Relaxed surfaces of ZnTe (P63mc)

Miller indices refer to the conventional cell with roughly a = 4.3 Å, c = 7.1 Å. A slab's termination, or an adsorbate's site, needn't be the most stable one. Unless it was free, the lattice is the bulk crystal's, which may come from another functional.

A (10-13) slab (28 Te and 28 Zn atoms), relaxed in r2SCAN+rVV10 with the first 22 atoms held:
56
Lattice="8.5755 0 0 2.1439 13.1916 0 0 0 28.182" pbc="T T F"
Te 4.288 11.271 11.346
Te 8.575 11.271 11.346
Zn 2.144 12.796 11.439
Zn 6.432 12.796 11.439
Te 2.144 4.153 11.677
Te 6.432 4.153 11.677
Zn 4.288 3.587 13.097
Zn 8.575 3.587 13.097
Te 2.144 8.136 13.334
Te 6.432 8.136 13.334
Zn 4.288 9.661 13.428
Zn 8.575 9.661 13.428
Te 4.288 1.017 13.666
Te 8.575 1.017 13.666
Zn 2.144 0.452 15.085
Zn 6.432 0.452 15.085
Te 4.288 5 15.323
Te 8.575 5 15.323
Zn 2.144 6.525 15.417
Zn 6.432 6.525 15.417
Te 4.288 11.073 15.655
Te 8.575 11.073 15.655
Te 6.429 4.245 7.232
Te 2.15 4.258 7.234
Te 6.431 10.434 7.446
Te 2.144 10.157 7.492
Zn 4.296 5.436 8.023
Zn 8.571 5.4 8.059
Zn 2.146 12.496 8.138
Zn 4.435 9.966 8.893
Zn 8.429 9.961 8.89
Te 4.287 1.026 9.246
Zn 2.37 2.737 9.357
Zn 6.209 2.732 9.359
Te 8.577 1.381 9.49
Te 4.287 7.36 9.743
Te 8.577 7.355 9.746
Zn 2.146 6.712 11.073
Zn 6.431 6.713 11.069
Zn 2.141 10.673 17.135
Zn 6.434 10.682 17.137
Te 6.433 1.821 17.317
Te 2.144 1.976 17.399
Zn 4.402 3.445 17.408
Zn 8.462 3.445 17.409
Te 2.144 7.968 17.685
Te 6.431 7.999 17.66
Zn 4.298 6.85 18.529
Zn 8.565 6.851 18.529
Zn 4.288 13.018 18.841
Zn 8.576 12.97 18.873
Zn 2.143 4.165 19.459
Te 2.16 11.759 19.54
Te 6.416 11.765 19.545
Te 4.54 4.654 19.813
Te 8.322 4.656 19.814

A (11-20) slab (14 Te and 14 Zn atoms), relaxed in r2SCAN+rVV10:
28
Lattice="7.0655 0 0 0 7.4266 0 0 0 27.1232" pbc="T T F"
Te 6.184 2.365 6.951
Te 2.651 5.062 6.951
Zn 3.778 2.878 7.668
Zn 0.246 4.549 7.668
Zn 7.001 1.291 9.191
Zn 3.468 6.136 9.191
Te 2.593 1.221 9.279
Te 6.126 6.205 9.279
Zn 3.483 2.473 11.428
Te 6.127 2.47 11.403
Te 2.594 4.957 11.403
Zn 7.016 4.953 11.428
Te 2.59 1.234 13.562
Zn 7.017 1.245 13.562
Zn 3.484 6.181 13.562
Te 6.123 6.193 13.562
Zn 3.483 2.473 15.695
Te 6.127 2.47 15.721
Te 2.594 4.957 15.721
Zn 7.016 4.953 15.695
Te 2.593 1.221 17.844
Te 6.126 6.205 17.844
Zn 7.001 1.291 17.932
Zn 3.468 6.136 17.932
Zn 3.778 2.878 19.455
Zn 0.246 4.549 19.455
Te 6.184 2.365 20.173
Te 2.651 5.062 20.173

A (21-30) slab (16 Te and 16 Zn atoms), relaxed in r2SCAN+rVV10:
32
Lattice="7.0655 0 0 0 11.3443 0 0 0 24.5523" pbc="T T F"
Te 2.653 8.999 6.952
Te 6.174 6.346 7.47
Zn 0.264 8.612 7.761
Zn 3.767 6.99 8.069
Te 2.678 1.699 8.295
Zn 3.354 10.596 8.921
Te 6.072 10.525 9.005
Zn 0.301 1.418 9.101
Te 2.584 5.631 9.937
Zn 6.994 5.712 9.87
Zn 3.449 3.126 10.325
Te 6.109 3.256 10.409
Te 2.564 9.723 11.307
Zn 6.979 9.717 11.378
Zn 3.459 7.278 11.795
Te 6.108 7.276 11.823
Te 2.575 2.448 12.729
Zn 6.991 2.446 12.757
Zn 3.447 0.006 13.174
Te 6.096 0 13.246
Te 2.576 6.467 14.144
Zn 6.982 6.597 14.227
Te 6.117 4.093 14.615
Zn 3.461 4.012 14.682
Zn 3.834 8.306 15.452
Te 2.539 10.543 15.547
Zn 6.887 10.472 15.631
Te 6.211 8.024 16.258
Zn 0.234 2.734 16.483
Zn 3.797 1.112 16.792
Te 2.642 3.377 17.083
Te 6.185 0.725 17.6

A (10-10) slab (8 Te and 8 Zn atoms), relaxed in r2SCAN+rVV10:
16
Lattice="4.2877 0 0 0 7.0655 0 0 0 26.6377" pbc="T T F"
Te 2.144 2.723 6.908
Zn 2.144 0.356 7.759
Zn 0 3.373 8.272
Te 0 6.1 8.381
Te 0 2.592 10.807
Zn 0 7.019 10.879
Zn 2.144 3.477 12.047
Te 2.144 6.116 12.108
Te 2.144 2.583 14.529
Zn 2.144 7.01 14.59
Zn 0 3.486 15.758
Te 0 6.124 15.83
Te 0 2.567 18.256
Zn 0 6.906 18.366
Zn 2.144 3.889 18.878
Te 2.144 6.256 19.73

A (10-12) slab (24 Te and 24 Zn atoms), relaxed in r2SCAN+rVV10 with the first 22 atoms held:
48
Lattice="8.5755 0 0 0 10.2506 0 0 0 29.6168" pbc="T T F"
Zn 0 1.285 11.396
Zn 4.288 1.285 11.396
Te 2.144 10.021 11.6
Te 6.432 10.021 11.6
Zn 0 5.513 12.249
Zn 4.288 5.513 12.249
Te 0 3.102 13.306
Te 4.288 3.102 13.306
Zn 2.144 8.845 13.955
Zn 6.432 8.845 13.955
Te 0 7.331 14.159
Te 4.288 7.331 14.159
Zn 2.144 2.823 14.808
Zn 6.432 2.823 14.808
Te 2.144 0.412 15.866
Te 6.432 0.412 15.866
Zn 0 6.155 16.515
Zn 4.288 6.155 16.515
Te 2.144 4.641 16.719
Te 6.432 4.641 16.719
Zn 0 0.133 17.368
Zn 4.288 0.133 17.368
Te 4.288 8.413 7.898
Te 0 8.167 8.045
Zn 0 0.318 8.294
Te 4.288 2.176 8.857
Te 0 2.693 9.028
Zn 2.42 3.743 9.505
Zn 6.156 3.743 9.505
Zn 2.312 8.335 9.456
Zn 6.263 8.335 9.456
Te 2.148 5.905 10.786
Te 6.428 5.905 10.786
Te 4.288 7.979 18.424
Te 0 7.955 18.47
Zn 2.179 3.542 19.116
Zn 6.396 3.542 19.116
Te 4.288 1.961 19.246
Te 0 2.021 19.253
Zn 2.18 7.686 20.011
Zn 6.395 7.686 20.011
Zn 0 0.22 21.108
Zn 4.288 0.198 21.132
Te 2.427 5.249 21.108
Te 6.149 5.249 21.108
Zn 0 5.266 21.147
Te 2.134 9.386 22.039
Te 6.441 9.386 22.039

A (10-14) slab (28 Te and 28 Zn atoms), relaxed in r2SCAN+rVV10 with the first 20 atoms held:
56
Lattice="8.5755 0 0 0 16.448 0 0 0 25.4257" pbc="T T F"
Te 2.144 13.511 11.106
Te 6.432 13.511 11.106
Zn 0 15.013 11.384
Zn 4.288 15.013 11.384
Zn 2.144 5.672 11.915
Zn 6.432 5.672 11.915
Te 2.144 3.051 12.17
Te 6.432 3.051 12.17
Te 0 10.157 12.701
Te 4.288 10.157 12.701
Zn 2.144 11.66 12.979
Zn 6.432 11.66 12.979
Zn 0 2.318 13.51
Zn 4.288 2.318 13.51
Te 0 16.146 13.765
Te 4.288 16.146 13.765
Te 2.144 6.804 14.296
Te 6.432 6.804 14.296
Zn 0 8.307 14.574
Zn 4.288 8.307 14.574
Te 8.571 12.799 7.158
Te 4.285 13.324 7.359
Te 2.139 3.784 7.686
Te 6.43 3.781 7.696
Zn 8.57 15.006 8.131
Zn 2.298 12.239 8.485
Zn 6.272 12.244 8.494
Zn 4.283 4.802 8.684
Zn 8.574 4.777 8.72
Te 2.152 9.632 8.804
Te 6.42 9.635 8.807
Te 4.294 0.214 9.328
Zn 2.343 1.841 9.368
Zn 6.228 1.865 9.414
Te 8.573 0.571 9.635
Zn 4.285 9.18 10.135
Zn 8.575 9.218 10.121
Te 4.286 6.444 10.651
Te 0.001 6.458 10.651
Zn 2.14 4.235 14.759
Zn 6.435 4.261 14.773
Zn 2.145 15.517 15.181
Zn 6.43 15.548 15.185
Te 2.146 12.793 15.431
Te 6.43 12.854 15.389
Te 4.287 3.519 16.047
Zn 4.316 11.564 16.033
Zn 8.547 11.554 16.006
Te 0 3.518 16.057
Zn 0.001 1.113 16.983
Zn 4.285 1.117 16.981
Zn 2.144 9.136 17.054
Te 4.571 9.247 17.11
Te 8.292 9.245 17.107
Te 2.145 16.335 17.676
Te 6.43 16.348 17.686

A (10-13) slab (14 Te and 14 Zn atoms), relaxed in r2SCAN+rVV10 with the first 12 atoms held:
28
Lattice="4.2877 0 0 2.1439 13.1916 0 0 0 26.7625" pbc="T T F"
Zn 2.144 6.723 11.108
Te 4.288 11.271 11.346
Zn 2.144 12.796 11.439
Te 2.144 4.153 11.677
Zn 4.288 3.587 13.097
Te 2.144 8.136 13.334
Zn 4.288 9.661 13.428
Te 4.288 1.017 13.666
Zn 2.144 0.452 15.085
Te 4.288 5 15.323
Zn 2.144 6.525 15.417
Te 4.288 11.073 15.655
Te 2.144 4.288 7.089
Te 2.144 10.137 7.456
Zn 4.288 5.453 7.928
Zn 2.144 12.492 8.07
Zn 4.288 9.901 9.051
Zn 2.144 2.957 9.337
Te 4.288 1.358 9.414
Te 4.288 7.302 9.705
Te 2.144 1.935 17.231
Zn 2.144 10.581 17.162
Zn 4.288 3.482 17.595
Te 2.144 7.951 17.639
Zn 4.288 6.76 18.589
Zn 4.288 13.066 18.77
Te 2.144 11.812 19.468
Te 4.288 4.636 19.853

A (10-14) slab (14 Te and 14 Zn atoms), relaxed in r2SCAN+rVV10 with the first 12 atoms held:
28
Lattice="4.2877 0 0 0 16.448 0 0 0 24.894" pbc="T T F"
Zn 0 9.025 10.32
Te 0 6.404 10.575
Te 2.144 13.511 11.106
Zn 0 15.013 11.384
Zn 2.144 5.672 11.915
Te 2.144 3.051 12.17
Te 0 10.157 12.701
Zn 2.144 11.66 12.979
Zn 0 2.318 13.51
Te 0 16.146 13.765
Te 2.144 6.804 14.296
Zn 0 8.307 14.574
Te 0 12.729 7.214
Te 2.144 3.718 7.638
Zn 0 14.967 8.124
Zn 0 4.807 8.586
Zn 2.144 12.086 8.744
Te 2.144 9.515 8.903
Te 0 0.527 9.588
Zn 2.144 2.107 9.668
Zn 2.144 15.354 15.15
Te 2.144 12.735 15.39
Zn 2.144 4.664 15.571
Te 0 3.334 16.023
Zn 0 11.386 16.131
Te 0 9.095 17.02
Zn 0 0.985 17.149
Te 2.144 16.182 17.688
